Relaxed structures: Pm-3m NdCd(100) on R-3c InF3(11-20)

6 cells of NdCd(100) on 2 of InF3(11-20), with [012] along [1-100]; the film is strained by +4.1% and −4.7% in the plane and +1.1% along its normal. The learned potential PET-MAD placed the film on the substrate, for up to three pairs of terminations. DFT then relaxed up to 6 Å on each side of the interface, with the rest of the substrate held and the rest of the film rigid, and the same atoms of each slab alone.

The interface (24 Cd, 96 F, 32 In and 24 Nd atoms), relaxed in r2SCAN+rVV10:
176
Lattice="-4.4959 7.5689 0 -6.9964 -7.5689 0 0 0 50.4" pbc="T T F"
F -7.961 0.506 7.099
F -2.215 0.506 7.099
F -4.23 -4.435 7.215
F -2.98 3.134 7.215
F -8.934 -1.91 8.266
F -3.188 -1.91 8.266
In -3.671 -3.788 8.943
In -8.453 -0.003 8.89
In -2.707 -0.003 8.89
In -2.421 3.781 8.943
F -6.713 -0.604 9.831
F -0.967 -0.604 9.831
F -8.274 1.873 9.8
F -2.528 1.872 9.8
F -5.404 -3.156 9.867
F -4.154 4.413 9.867
F -8.167 -3.304 10.525
F -9.708 -0.466 10.477
F -3.962 -0.466 10.477
F -6.917 4.265 10.525
F -6.677 -5.664 10.723
F -5.427 1.905 10.723
In -11.457 0.006 11.521
In -5.71 0.006 11.521
In -6.409 -3.778 11.551
In -5.159 3.791 11.551
F -6.06 -1.882 12.315
F -4.81 5.687 12.315
F -4.596 -4.339 12.414
F -7.508 0.559 12.421
F -1.762 0.56 12.421
F -3.346 3.23 12.414
F -7.474 -4.387 13.205
F -10.377 0.599 13.176
F -4.631 0.599 13.176
F -6.223 3.182 13.205
F -8.932 -1.892 13.291
F -3.186 -1.892 13.291
In -3.498 -3.784 14.097
In -8.619 0 14.097
In -2.873 0 14.097
In -2.248 3.784 14.097
F -8.307 1.892 14.902
F -2.561 1.892 14.902
F -5.291 -3.185 14.964
F -6.826 -0.6 14.964
F -1.08 -0.6 14.964
F -4.041 4.384 14.964
F -6.684 -5.677 15.832
F -8.164 -3.185 15.77
F -9.7 -0.6 15.77
F -3.953 -0.6 15.77
F -5.434 1.892 15.832
F -6.914 4.384 15.77
In -6.371 -3.784 16.638
In -5.746 0 16.638
In 0 0 16.638
In -5.121 3.785 16.638
F -6.059 -1.892 17.444
F -4.808 5.677 17.444
F -4.579 -4.384 17.506
F -7.539 0.6 17.506
F -1.793 0.6 17.506
F -3.328 3.185 17.506
F -7.452 -4.384 18.311
F -10.412 0.6 18.311
F -4.666 0.6 18.311
F -6.201 3.185 18.311
F -8.932 -1.892 18.374
F -3.186 -1.892 18.374
In -3.498 -3.784 19.179
In -8.619 0 19.179
In -2.873 0 19.179
In -2.248 3.784 19.179
F -5.291 -3.185 20.047
F -6.826 -0.6 20.047
F -1.08 -0.6 20.047
F -8.307 1.892 19.985
F -2.561 1.892 19.985
F -4.041 4.384 20.047
F -6.684 -5.677 20.915
F -8.164 -3.185 20.853
F -9.7 -0.6 20.853
F -3.953 -0.6 20.853
F -5.434 1.892 20.915
F -6.914 4.384 20.853
In -6.371 -3.784 21.721
In -5.746 0 21.721
In 0 0 21.721
In -5.121 3.785 21.721
F -1.842 0.545 22.537
F -4.89 5.694 22.46
F -6.02 -1.894 22.568
F -3.447 3.133 22.777
F -7.383 0.563 22.879
F -7.609 -4.545 23.227
F -4.866 -4.215 23.244
F -8.812 -1.894 23.209
F -10.341 0.727 23.284
F -4.596 0.554 23.406
F -6.278 3.342 23.457
F -3.381 -1.828 24.01
In -9.239 -3.563 24.289
In -2.768 0.133 24.335
In -8.694 -0.098 24.511
In -7.912 3.819 24.733
F -4.103 4.846 24.76
F -0.896 -0.401 24.945
F -2.104 2.014 25.035
In -6.604 -5.51 25.327
F -7.365 -3.216 25.325
F -7.662 1.885 25.408
In -6.098 -1.346 25.524
In -5.083 2.375 25.482
F -4.762 -3.307 26.344
F -3.46 -0.094 26.316
F -6.388 4.195 26.307
In -3.878 6.371 26.375
F -2.579 4.114 26.487
F -5.734 1.105 27.692
F -8.043 -1.58 27.765
F -9.412 1.472 28.133
F -1.842 1.568 28.068
F -6.843 -4.368 28.212
F -3.125 -1.943 28.238
F -5.575 -1.292 28.42
F -4.005 2.946 28.38
Nd -8.923 -3.534 28.63
Nd -3.757 0.352 28.605
F -7.328 2.893 28.588
Nd -5.648 4.52 28.734
Nd -4.802 -3.519 28.757
Nd -7.545 0.356 28.864
Nd -6.922 -6.783 29.179
Cd -9.682 -1.326 30.974
Cd -2.014 -1.104 31.138
Cd -5.698 -1.343 31.231
Cd -5.962 2.153 31.253
Cd -2.253 2.156 31.329
Cd -5.296 -5.373 31.425
Nd -7.484 -3.353 32.859
Nd -3.572 -3.302 32.913
Nd -4.326 4.274 32.893
Nd -7.852 0.342 33.009
Nd -4.054 0.447 33.118
Nd -7.181 -7.14 33.156
Cd -5.419 -5.243 34.9
Cd -9.582 -1.459 34.9
Cd -5.751 -1.459 34.9
Cd -1.921 -1.459 34.9
Cd -6.084 2.326 34.9
Cd -2.253 2.326 34.9
Nd -7.168 -7.135 36.832
Nd -7.5 -3.351 36.832
Nd -3.67 -3.351 36.832
Nd -7.833 0.434 36.832
Nd -4.002 0.434 36.832
Nd -4.335 4.218 36.832
Cd -5.413 -5.244 38.873
Cd -9.576 -1.459 38.873
Cd -5.745 -1.459 38.873
Cd -1.915 -1.459 38.873
Cd -6.078 2.325 38.873
Cd -2.247 2.325 38.873
Nd -7.163 -7.139 40.921
Nd -7.495 -3.354 40.921
Nd -3.664 -3.354 40.921
Nd -7.828 0.43 40.921
Nd -3.997 0.43 40.921
Nd -4.33 4.215 40.921
Cd -5.412 -5.245 42.857
Cd -9.575 -1.461 42.857
Cd -5.745 -1.46 42.857
Cd -1.914 -1.46 42.857
Cd -6.077 2.324 42.857
Cd -2.246 2.324 42.857

The strained slab of Pm-3m NdCd(100) alone (24 Cd and 24 Nd atoms), relaxed in r2SCAN+rVV10:
48
Lattice="-4.4959 7.5689 0 -6.9964 -7.5689 0 0 0 28" pbc="T T F"
Nd -7.449 -6.652 7.41
Nd -7.782 -2.867 7.41
Nd -3.951 -2.867 7.41
Nd -8.114 0.917 7.41
Nd -4.284 0.917 7.41
Nd -4.616 4.702 7.41
Cd -5.7 -4.76 9.175
Cd -9.864 -0.975 9.175
Cd -6.033 -0.975 9.175
Cd -2.202 -0.975 9.175
Cd -6.365 2.809 9.175
Cd -2.534 2.809 9.175
Nd -7.45 -6.652 11.116
Nd -7.782 -2.867 11.116
Nd -3.952 -2.867 11.116
Nd -8.115 0.917 11.116
Nd -4.284 0.917 11.116
Nd -4.617 4.702 11.116
Cd -5.7 -4.759 13.012
Cd -9.864 -0.975 13.012
Cd -6.033 -0.975 13.012
Cd -2.202 -0.975 13.012
Cd -6.366 2.81 13.012
Cd -2.535 2.81 13.012
Nd -7.449 -6.652 14.944
Nd -7.782 -2.867 14.944
Nd -3.951 -2.867 14.944
Nd -8.115 0.917 14.944
Nd -4.284 0.917 14.944
Nd -4.617 4.702 14.944
Cd -5.694 -4.76 16.986
Cd -9.858 -0.976 16.986
Cd -6.027 -0.976 16.986
Cd -2.196 -0.976 16.986
Cd -6.36 2.809 16.986
Cd -2.529 2.809 16.986
Nd -7.444 -6.655 19.034
Nd -7.777 -2.87 19.034
Nd -3.946 -2.87 19.034
Nd -8.11 0.914 19.034
Nd -4.279 0.914 19.034
Nd -4.611 4.699 19.034
Cd -5.694 -4.761 20.969
Cd -9.857 -0.977 20.969
Cd -6.026 -0.977 20.969
Cd -2.196 -0.977 20.969
Cd -6.359 2.808 20.969
Cd -2.528 2.808 20.969
